Relaxed surfaces of SnScTi2 (Cmcm)

Miller indices refer to the conventional cell with roughly a = 6.1 Å, b = 10.2 Å, c = 4.9 Å. A slab's termination, or an adsorbate's site, needn't be the most stable one. Unless it was free, the lattice is the bulk crystal's, which may come from another functional.

A (010) slab (4 Sc, 4 Sn and 8 Ti atoms), relaxed in r2SCAN+rVV10:
16
Lattice="4.8366 0 0 0 5.9342 0 0 0 24.2492" pbc="T T F"
Sc 3.627 0 7.363
Sn 3.627 2.967 7.656
Ti 1.209 1.447 8.569
Ti 1.209 4.487 8.569
Ti 3.627 1.426 10.178
Ti 3.627 4.508 10.178
Sn 1.209 2.967 11.141
Sc 1.209 0 11.348
Sc 3.627 2.967 12.901
Sn 3.627 0 13.108
Ti 1.209 1.541 14.071
Ti 1.209 4.393 14.071
Ti 3.627 1.52 15.68
Ti 3.627 4.414 15.68
Sn 1.209 0 16.593
Sc 1.209 2.967 16.887

A (041) slab (10 Sc, 10 Sn and 20 Ti atoms), relaxed in r2SCAN+rVV10:
40
Lattice="5.9342 0 0 -2.9671 11.1173 0 0 0 24.8739" pbc="T T F"
Sn 0 1.422 7.438
Sc 2.967 1.13 7.516
Sc 2.967 9.596 7.637
Ti -1.54 6.773 7.703
Ti 1.54 6.773 7.703
Ti 1.49 3.908 7.902
Ti 4.444 3.908 7.902
Sn 0 9.305 7.867
Sn 0 5.558 9.901
Ti -1.485 11.011 9.914
Ti 1.485 11.011 9.914
Sc 2.967 5.491 10.034
Ti -1.511 8.151 10.107
Ti 1.511 8.151 10.107
Sn 2.967 2.486 10.238
Sc 0 2.593 10.179
Sn 0 9.747 12.173
Sc 2.967 9.71 12.288
Ti 1.466 4.144 12.371
Ti 4.468 4.144 12.371
Ti 1.466 1.258 12.503
Ti 4.468 1.258 12.503
Sc 0 6.809 12.586
Sn 2.967 6.772 12.701
Sn 2.967 2.916 14.636
Sc 0 2.809 14.695
Ti -1.456 8.368 14.767
Ti 1.456 8.368 14.767
Sc 0 11.028 14.84
Ti 1.482 5.508 14.96
Ti 4.453 5.508 14.96
Sn 2.967 10.961 14.973
Ti 1.491 1.493 16.972
Ti 4.444 1.493 16.972
Sn 2.967 7.214 17.007
Sc 0 6.923 17.237
Ti -1.428 9.746 17.171
Ti 1.428 9.746 17.171
Sn 0 3.98 17.437
Sc 2.967 4.271 17.358

A (061) slab (12 Sc, 12 Sn and 24 Ti atoms), relaxed in r2SCAN+rVV10:
48
Lattice="5.9342 0 0 -2.9671 15.5099 0 0 0 24.5007" pbc="T T F"
Sc 0 1.658 7.371
Sn 2.967 1.397 7.628
Ti -1.546 14.375 7.843
Ti 1.546 14.375 7.843
Sn 0 8.953 8.373
Ti -1.517 11.493 8.439
Ti 1.517 11.493 8.439
Sc 2.967 8.721 8.499
Sc 0 6.024 8.937
Sn 2.967 5.86 9.285
Ti 1.424 3.301 9.373
Ti 4.51 3.301 9.373
Ti 1.438 0.516 9.972
Ti 4.497 0.516 9.972
Sn 0 13.433 10.154
Sc 2.967 13.34 10.311
Sc 0 10.526 10.906
Ti -1.484 7.843 11.034
Ti 1.484 7.843 11.034
Sn 2.967 10.437 11.007
Ti 1.417 5.042 11.655
Ti 4.517 5.042 11.655
Sn 2.967 2.409 11.756
Sc 0 2.367 11.928
Sc 0 15.079 12.573
Sn 2.967 15.037 12.745
Ti -1.417 12.404 12.846
Ti 1.417 12.404 12.846
Sn 2.967 7.009 13.494
Ti -1.484 9.603 13.467
Ti 1.484 9.603 13.467
Sc 0 6.921 13.595
Sc 2.967 4.106 14.19
Sn 0 4.013 14.347
Ti 1.53 1.42 14.529
Ti 4.405 1.42 14.529
Ti -1.424 14.144 15.129
Ti 1.424 14.144 15.129
Sn 2.967 11.586 15.216
Sc 0 11.422 15.565
Sc 2.967 8.725 16.003
Ti 1.517 5.953 16.063
Ti 4.417 5.953 16.063
Sn 0 8.493 16.129
Ti 1.546 3.071 16.658
Ti 4.388 3.071 16.658
Sn 0 0.539 16.873
Sc 2.967 0.279 17.13

A (170) slab (14 Sc, 14 Sn and 28 Ti atoms, net moment 0.1 μB), relaxed in r2SCAN+rVV10:
56
Lattice="4.8366 0 0 0 21.4804 0 0 0 27.4694" pbc="T T F"
Sn 3.627 20.903 7.759
Sc 3.627 17.994 8.131
Ti 1.209 0.822 8.36
Sn 3.627 15.209 9.095
Ti 1.209 19.534 9.222
Sc 3.627 12.253 9.398
Ti 1.209 16.75 9.676
Ti 3.627 1.496 9.778
Sc 1.209 3.397 10.248
Sn 3.627 9.442 10.37
Ti 1.209 13.817 10.445
Ti 3.627 20.307 10.615
Sc 3.627 6.453 10.864
Ti 1.209 11.028 10.901
Ti 3.627 17.496 11.076
Sn 1.209 0.448 11.189
Ti 1.209 8.129 11.665
Ti 3.627 14.534 11.882
Sn 3.627 3.748 12.004
Sc 1.209 19.043 12.101
Ti 3.627 11.759 12.33
Ti 1.209 5.422 12.54
Sn 1.209 16.126 12.493
Sc 3.627 0.918 12.807
Ti 3.627 8.701 13.18
Sc 1.209 13.279 13.343
Ti 1.209 2.587 13.491
Sn 1.209 10.383 13.73
Sn 3.627 19.629 13.739
Ti 3.627 5.944 13.982
Sc 3.627 16.733 14.125
Ti 1.209 21.311 14.29
Sc 1.209 7.614 14.663
Ti 3.627 3.111 14.931
Sn 3.627 13.887 14.976
Ti 1.209 18.253 15.14
Sc 3.627 10.969 15.368
Sn 1.209 4.785 15.467
Ti 1.209 15.479 15.587
Ti 3.627 0.405 15.803
Sn 3.627 8.084 16.281
Ti 1.209 12.516 16.393
Sc 1.209 2.079 16.607
Ti 3.627 18.985 16.569
Ti 1.209 9.706 16.854
Ti 3.627 16.197 17.024
Sn 1.209 20.571 17.099
Sc 3.627 5.135 17.223
Ti 1.209 7.036 17.692
Ti 3.627 13.263 17.794
Sc 1.209 17.76 18.072
Ti 3.627 10.479 18.248
Sn 1.209 14.804 18.373
Ti 3.627 7.711 19.11
Sc 1.209 12.02 19.338
Sn 1.209 9.11 19.71

A (130) slab (8 Sc, 8 Sn and 16 Ti atoms), relaxed in r2SCAN+rVV10:
32
Lattice="4.8366 0 0 0 10.4527 0 0 0 27.3033" pbc="T T F"
Sn 3.627 9.528 7.625
Ti 1.209 0.601 7.808
Sc 3.627 6.802 8.767
Ti 3.627 1.632 9.033
Sc 1.209 3.573 8.961
Ti 1.209 8.626 9.359
Sn 3.627 4.419 10.518
Ti 3.627 9.699 10.538
Sn 1.209 0.983 10.643
Ti 1.209 6.158 10.661
Ti 3.627 7.121 11.794
Sc 3.627 1.88 12.107
Ti 1.209 3.662 12.171
Sc 1.209 8.935 12.302
Ti 3.627 4.595 13.494
Sn 1.209 6.319 13.574
Sn 3.627 9.877 13.73
Ti 1.209 1.149 13.81
Sc 3.627 7.262 15.002
Ti 3.627 2.081 15.134
Sc 1.209 3.864 15.197
Ti 1.209 9.076 15.51
Ti 3.627 10.038 16.643
Sn 3.627 4.761 16.661
Sn 1.209 1.325 16.787
Ti 1.209 6.498 16.766
Ti 3.627 7.57 17.945
Sc 3.627 2.171 18.344
Ti 1.209 4.112 18.271
Sc 1.209 9.394 18.537
Ti 3.627 5.142 19.497
Sn 1.209 6.669 19.679

A (171) slab (16 Sc, 16 Sn and 32 Ti atoms), relaxed in r2SCAN+rVV10:
64
Lattice="7.6555 0 0 0.7886 14.2199 0 0 0 27.6179" pbc="T T F"
Sn 0.829 0.008 7.686
Sc 3.035 1.893 8.053
Ti 4.264 13.224 8.43
Ti 5.918 0.382 8.823
Sn 5.47 3.311 8.99
Ti 6.008 10.721 8.967
Sc 7.799 5.153 9.342
Sc 0.867 9.118 9.489
Ti 8.233 12.271 9.513
Ti 0.601 2.239 9.696
Sn 3.151 11.008 10.065
Ti 2.87 3.863 10.246
Sn 2.42 6.719 10.325
Ti 2.716 13.971 10.36
Sc 4.714 8.577 10.744
Ti 4.144 1.384 10.866
Ti 5.244 5.586 10.975
Sc 5.477 12.663 11.015
Sn 6.95 0.225 11.571
Ti 7.424 7.285 11.58
Ti 6.514 3.151 11.685
Sn 6.98 10.199 11.789
Ti 1.071 4.808 12.207
Ti 2.06 8.999 12.321
Sc 1.572 11.992 12.428
Sc 1.603 1.882 12.483
Sn 3.904 3.658 12.929
Ti 3.462 6.607 13.035
Ti 4.29 10.687 13.063
Sn 3.839 13.65 13.306
Ti 5.68 8.281 13.652
Sc 5.328 1.209 13.824
Sc 6.172 5.331 13.795
Ti 6.609 12.479 13.967
Sn 0.794 7.11 14.313
Ti 7.999 10.073 14.556
Ti 1.171 14.153 14.584
Sn 7.596 2.882 14.69
Sc 2.241 4.658 15.136
Sc 3.061 8.768 15.191
Ti 2.574 11.761 15.298
Ti 2.774 1.732 15.412
Sn 5.308 10.561 15.831
Ti 4.986 3.389 15.934
Sn 4.55 6.315 16.048
Ti 4.865 13.475 16.04
Ti 6.256 0.954 16.645
Sc 6.812 8.097 16.604
Ti 7.356 5.156 16.753
Sc 7.575 12.183 16.875
Ti 1.917 6.789 17.259
Sn 2.213 14.041 17.294
Ti 0.974 2.677 17.373
Sn 1.482 9.752 17.554
Ti 3.244 4.302 17.923
Ti 4.056 8.489 18.106
Sc 3.766 11.642 18.131
Sc 3.7 1.388 18.278
Sn 6.03 3.229 18.629
Ti 6.281 10.04 18.652
Ti 5.582 6.158 18.796
Ti 8.025 7.537 19.189
Sc 0.809 4.647 19.567
Sn 3.016 6.532 19.934
